Relaxed structures: P4/nmm ZrS(001) on R-3m SrCN2(01-12)

10 cells of ZrS(001) on 6 of SrCN2(01-12), with [120] along [2-1-10]; the film is strained by +3.3% and −1.6% in the plane and −1.1% along its normal. The learned potential PET-MAD placed the film on the substrate, for up to three pairs of terminations. DFT then relaxed up to 6 Å on each side of the interface, with the rest of the substrate held and the rest of the film rigid, and the same atoms of each slab alone.

The interface (36 C, 72 N, 60 S, 36 Sr and 60 Zr atoms), relaxed in r2SCAN+rVV10:
264
Lattice="7.9044 0 0 0 16.599 0 0 0 48" pbc="T T F"
N 0.002 2.302 7.428
N 3.954 2.302 7.428
N 0.002 7.835 7.428
N 3.954 7.835 7.428
N 0.002 13.368 7.428
N 3.954 13.368 7.428
C 0.003 1.136 7.781
C 3.955 1.136 7.781
Sr 1.979 3.843 7.825
Sr 5.931 3.843 7.825
C 0.003 6.669 7.781
C 3.955 6.669 7.781
Sr 1.979 9.376 7.825
Sr 5.931 9.376 7.825
C 0.003 12.202 7.781
C 3.955 12.202 7.781
Sr 1.979 14.909 7.825
Sr 5.931 14.909 7.825
N 0.003 5.491 8.164
N 3.956 5.491 8.164
N 0.003 11.024 8.164
N 3.956 11.024 8.164
N 0.003 16.557 8.164
N 3.956 16.557 8.164
N 1.975 3.756 10.388
N 5.927 3.756 10.388
N 1.975 9.289 10.388
N 5.927 9.289 10.388
N 1.975 14.822 10.388
N 5.927 14.822 10.388
Sr 0.001 5.396 10.825
Sr 3.953 5.396 10.825
Sr 0.001 10.929 10.825
Sr 3.953 10.929 10.825
Sr 0.001 16.462 10.825
Sr 3.953 16.462 10.825
C 1.975 2.625 10.863
C 5.927 2.625 10.863
C 1.975 8.158 10.863
C 5.927 8.158 10.863
C 1.975 13.691 10.863
C 5.927 13.691 10.863
N 1.976 1.496 11.344
N 5.928 1.496 11.344
N 1.976 7.029 11.344
N 5.928 7.029 11.344
N 1.976 12.562 11.344
N 5.928 12.562 11.344
N 0 5.188 13.457
N 3.952 5.188 13.457
N 0 10.721 13.457
N 3.952 10.721 13.457
N 0 16.254 13.457
N 3.952 16.254 13.457
Sr 1.976 1.298 13.965
Sr 5.928 1.298 13.965
C 0 4.065 13.965
C 3.952 4.065 13.965
Sr 1.976 6.832 13.965
Sr 5.928 6.832 13.965
C 0 9.598 13.965
C 3.952 9.598 13.965
Sr 1.976 12.364 13.965
Sr 5.928 12.364 13.965
C 0 15.131 13.965
C 3.952 15.131 13.965
N 0 2.942 14.474
N 3.952 2.942 14.474
N 0 8.475 14.474
N 3.952 8.475 14.474
N 0 14.008 14.474
N 3.952 14.008 14.474
N 1.976 1.066 16.575
N 5.928 1.066 16.575
N 1.976 6.599 16.575
N 5.928 6.599 16.575
N 1.976 12.132 16.575
N 5.928 12.132 16.575
Sr 0 2.71 17.084
Sr 3.952 2.71 17.084
C 1.976 5.476 17.084
C 5.928 5.476 17.084
Sr 0 8.243 17.084
Sr 3.952 8.243 17.084
C 1.976 11.009 17.084
C 5.928 11.009 17.084
Sr 0 13.776 17.084
Sr 3.952 13.776 17.084
C 1.976 16.543 17.084
C 5.928 16.543 17.084
N 1.976 4.354 17.592
N 5.928 4.354 17.592
N 1.976 9.887 17.592
N 5.928 9.887 17.592
N 1.976 15.42 17.592
N 5.928 15.42 17.592
N 3.872 2.469 19.703
N 7.857 2.505 19.723
N 0.025 8.006 19.691
N 3.997 8.069 19.692
N 0.091 13.612 19.664
N 3.912 13.606 19.665
C 3.954 6.929 20.146
C 0.072 12.461 20.095
C 3.953 12.452 20.088
C 4.013 1.365 20.225
C 7.82 1.375 20.206
Sr 5.847 4.142 20.195
Sr 1.922 4.184 20.217
C 7.856 6.888 20.194
Sr 2.004 9.656 20.224
Sr 5.978 9.688 20.177
Sr 2.004 15.289 20.187
Sr 5.955 15.055 20.257
N 0.044 11.319 20.54
N 4.002 11.305 20.521
N 3.913 5.794 20.614
N 7.796 0.25 20.706
N 7.782 5.768 20.699
N 4.14 0.261 20.759
N 5.97 13.547 22.732
N 1.976 4.076 22.849
N 5.645 4.147 22.79
N 6.054 9.8 22.801
N 2.077 13.095 22.848
N 2.01 15.543 22.818
N 2.063 9.892 22.936
C 2.045 14.31 22.878
N 1.78 7.449 22.956
C 1.918 8.663 22.981
Sr 4.039 11.539 23.092
Sr 0.083 11.602 23.109
Sr 3.84 5.978 23.213
Sr 3.975 0.368 23.329
Sr 0.14 0.547 23.282
Sr 7.813 5.808 23.289
C 2.107 3.013 23.441
C 5.93 8.732 23.394
C 5.985 14.586 23.378
C 6.332 3.41 23.491
N 2.219 1.933 24.031
N 5.802 7.658 23.994
N 6.007 15.668 23.997
N 7.094 2.751 24.189
S 0.236 8.701 25.974
S 4.868 10.381 25.961
S 1.735 11.913 26.01
S 4.835 1.881 26.096
S 6.478 5.353 26.146
S 3.344 6.945 26.111
S 6.509 13.405 26.065
S 3.284 15.26 26.078
S 0.213 0.219 26.157
S 1.657 3.985 26.152
Zr 2.324 1.542 26.454
Zr 7.269 2.752 26.476
Zr 5.726 7.93 26.459
Zr 5.776 15.928 26.501
Zr 2.562 9.45 26.698
Zr 4.155 4.391 26.779
Zr 0.919 6.365 26.81
Zr 7.268 10.989 26.766
Zr 4.098 12.763 26.779
Zr 0.937 14.313 26.755
Zr 0.106 0.338 28.715
Zr 4.872 2.096 28.713
Zr 0.139 8.641 28.726
Zr 4.87 10.339 28.699
Zr 3.308 15.192 28.72
Zr 1.726 3.734 28.755
Zr 6.442 5.34 28.779
Zr 3.297 6.95 28.773
Zr 1.71 12.073 28.766
Zr 6.456 13.679 28.752
S 2.508 1.164 29.137
S 7.272 2.838 29.244
S 5.654 7.853 29.214
S 5.625 16.163 29.192
S 4.091 4.519 29.349
S 0.907 6.169 29.346
S 2.504 9.501 29.284
S 7.252 11.156 29.314
S 0.909 14.508 29.33
S 4.112 12.783 29.354
S 0.135 0.363 31.556
S 4.878 2.023 31.556
S 1.716 3.683 31.556
S 6.458 5.343 31.556
S 3.297 7.003 31.556
S 0.135 8.663 31.556
S 4.878 10.323 31.556
S 1.716 11.983 31.556
S 6.458 13.643 31.556
S 3.297 15.302 31.556
Zr 2.506 1.196 32.14
Zr 7.249 2.856 32.14
Zr 4.087 4.516 32.14
Zr 0.925 6.176 32.14
Zr 5.668 7.835 32.14
Zr 2.506 9.495 32.14
Zr 7.249 11.155 32.14
Zr 4.087 12.815 32.14
Zr 0.925 14.475 32.14
Zr 5.668 16.135 32.14
Zr 0.135 0.363 34.229
Zr 4.878 2.023 34.229
Zr 1.716 3.683 34.229
Zr 6.458 5.343 34.229
Zr 3.297 7.003 34.229
Zr 0.135 8.662 34.229
Zr 4.878 10.322 34.229
Zr 1.716 11.982 34.229
Zr 6.458 13.642 34.229
Zr 3.297 15.302 34.229
S 2.507 1.19 34.81
S 7.25 2.849 34.81
S 4.088 4.509 34.81
S 0.926 6.169 34.81
S 5.669 7.829 34.81
S 2.507 9.489 34.81
S 7.25 11.149 34.81
S 4.088 12.809 34.81
S 0.926 14.469 34.81
S 5.669 16.129 34.81
S 0.133 0.348 37.112
S 4.876 2.008 37.112
S 1.714 3.668 37.112
S 6.457 5.328 37.112
S 3.295 6.988 37.112
S 0.133 8.648 37.112
S 4.876 10.308 37.112
S 1.714 11.968 37.112
S 6.457 13.628 37.112
S 3.295 15.288 37.112
Zr 2.504 1.179 37.794
Zr 7.247 2.838 37.794
Zr 4.085 4.498 37.794
Zr 0.923 6.158 37.794
Zr 5.666 7.818 37.794
Zr 2.504 9.478 37.794
Zr 7.247 11.138 37.794
Zr 4.085 12.798 37.794
Zr 0.923 14.458 37.794
Zr 5.666 16.118 37.794
Zr 0.128 0.34 39.745
Zr 4.871 2 39.745
Zr 1.709 3.66 39.745
Zr 6.452 5.32 39.745
Zr 3.29 6.98 39.745
Zr 0.128 8.64 39.745
Zr 4.871 10.3 39.745
Zr 1.709 11.96 39.745
Zr 6.452 13.62 39.745
Zr 3.29 15.28 39.745
S 2.5 1.169 40.456
S 7.243 2.829 40.456
S 4.081 4.489 40.456
S 0.919 6.149 40.456
S 5.662 7.809 40.456
S 2.5 9.469 40.456
S 7.243 11.129 40.456
S 4.081 12.789 40.456
S 0.919 14.449 40.456
S 5.662 16.109 40.456

The strained slab of P4/nmm ZrS(001) alone (60 S and 60 Zr atoms), relaxed in r2SCAN+rVV10:
120
Lattice="7.9044 0 0 0 16.599 0 0 0 28" pbc="T T F"
S 0.135 0.387 6.842
S 4.878 2.047 6.843
S 1.716 3.706 6.843
S 6.458 5.366 6.842
S 3.296 7.026 6.842
S 0.134 8.686 6.843
S 4.877 10.346 6.843
S 1.716 12.006 6.843
S 6.459 13.666 6.842
S 3.297 15.326 6.842
Zr 2.506 1.217 7.531
Zr 7.248 2.878 7.531
Zr 4.086 4.538 7.531
Zr 0.924 6.198 7.531
Zr 5.666 7.858 7.531
Zr 2.504 9.518 7.531
Zr 7.247 11.178 7.531
Zr 4.086 12.838 7.531
Zr 0.925 14.497 7.53
Zr 5.668 16.156 7.531
Zr 0.143 0.38 9.556
Zr 4.886 2.039 9.557
Zr 1.725 3.698 9.556
Zr 6.468 5.358 9.556
Zr 3.306 7.018 9.556
Zr 0.144 8.678 9.556
Zr 4.887 10.338 9.556
Zr 1.725 11.997 9.556
Zr 6.467 13.657 9.556
Zr 3.305 15.319 9.556
S 2.515 1.209 10.117
S 7.258 2.869 10.117
S 4.096 4.529 10.117
S 0.934 6.189 10.117
S 5.678 7.848 10.117
S 2.516 9.508 10.117
S 7.258 11.168 10.117
S 4.096 12.828 10.116
S 0.934 14.488 10.116
S 5.677 16.148 10.116
S 0.141 0.383 12.378
S 4.884 2.043 12.378
S 1.722 3.703 12.378
S 6.464 5.363 12.378
S 3.303 7.023 12.378
S 0.141 8.683 12.378
S 4.884 10.343 12.378
S 1.722 12.003 12.378
S 6.464 13.663 12.378
S 3.303 15.323 12.378
Zr 2.512 1.216 12.961
Zr 7.255 2.876 12.961
Zr 4.093 4.536 12.961
Zr 0.931 6.196 12.961
Zr 5.674 7.856 12.961
Zr 2.512 9.515 12.961
Zr 7.255 11.175 12.961
Zr 4.093 12.835 12.961
Zr 0.931 14.495 12.961
Zr 5.674 16.155 12.961
Zr 0.141 0.383 15.051
Zr 4.884 2.043 15.051
Zr 1.722 3.703 15.051
Zr 6.465 5.363 15.051
Zr 3.303 7.023 15.051
Zr 0.141 8.682 15.051
Zr 4.884 10.342 15.051
Zr 1.722 12.002 15.051
Zr 6.465 13.662 15.051
Zr 3.303 15.322 15.051
S 2.513 1.21 15.632
S 7.256 2.869 15.632
S 4.094 4.529 15.632
S 0.932 6.189 15.632
S 5.675 7.849 15.632
S 2.513 9.509 15.632
S 7.256 11.169 15.632
S 4.094 12.829 15.632
S 0.932 14.489 15.632
S 5.675 16.149 15.632
S 0.139 0.368 17.934
S 4.882 2.028 17.934
S 1.72 3.688 17.934
S 6.463 5.348 17.934
S 3.301 7.008 17.934
S 0.139 8.668 17.934
S 4.882 10.328 17.934
S 1.72 11.988 17.934
S 6.463 13.648 17.934
S 3.301 15.308 17.934
Zr 2.51 1.199 18.616
Zr 7.253 2.859 18.616
Zr 4.091 4.519 18.616
Zr 0.929 6.178 18.616
Zr 5.672 7.838 18.616
Zr 2.51 9.498 18.616
Zr 7.253 11.158 18.616
Zr 4.091 12.818 18.616
Zr 0.929 14.478 18.616
Zr 5.672 16.138 18.616
Zr 0.134 0.361 20.567
Zr 4.877 2.021 20.567
Zr 1.715 3.68 20.567
Zr 6.458 5.34 20.567
Zr 3.296 7 20.567
Zr 0.134 8.66 20.567
Zr 4.877 10.32 20.567
Zr 1.715 11.98 20.567
Zr 6.458 13.64 20.567
Zr 3.296 15.3 20.567
S 2.506 1.19 21.277
S 7.249 2.849 21.277
S 4.087 4.509 21.277
S 0.925 6.169 21.277
S 5.668 7.829 21.277
S 2.506 9.489 21.277
S 7.249 11.149 21.277
S 4.087 12.809 21.277
S 0.925 14.469 21.277
S 5.668 16.129 21.277
